Relaxed crystal structures

Rh3Sb2Te6 (R-3), relaxed in r2SCAN:
{"group": "R-3", "cell": {"a": 9.266, "c": 11.113}, "sites": [["Rh", "9d", 0.5, 0, 0.5], ["Sb", "6c", 0, 0, 0.1261], ["Te", "18f", 0.0001, 0.2575, 0.3738]]}

Ir3Te2Se6 (R-3), relaxed in PBEsol:
{"group": "R-3", "cell": {"a": 8.881, "c": 10.126}, "sites": [["Ir", "9d", 0.5, 0, 0.5], ["Te", "6c", 0, 0, 0.1366], ["Se", "18f", 0.0083, 0.2623, 0.3774]]}

Ir3Te6Se2 (R-3), relaxed in r2SCAN:
{"group": "R-3", "cell": {"a": 8.917, "c": 11.256}, "sites": [["Ir", "9d", 0.5, 0, 0.5], ["Se", "6c", 0, 0, 0.1296], ["Te", "18f", -0.0037, 0.246, 0.3753]]}
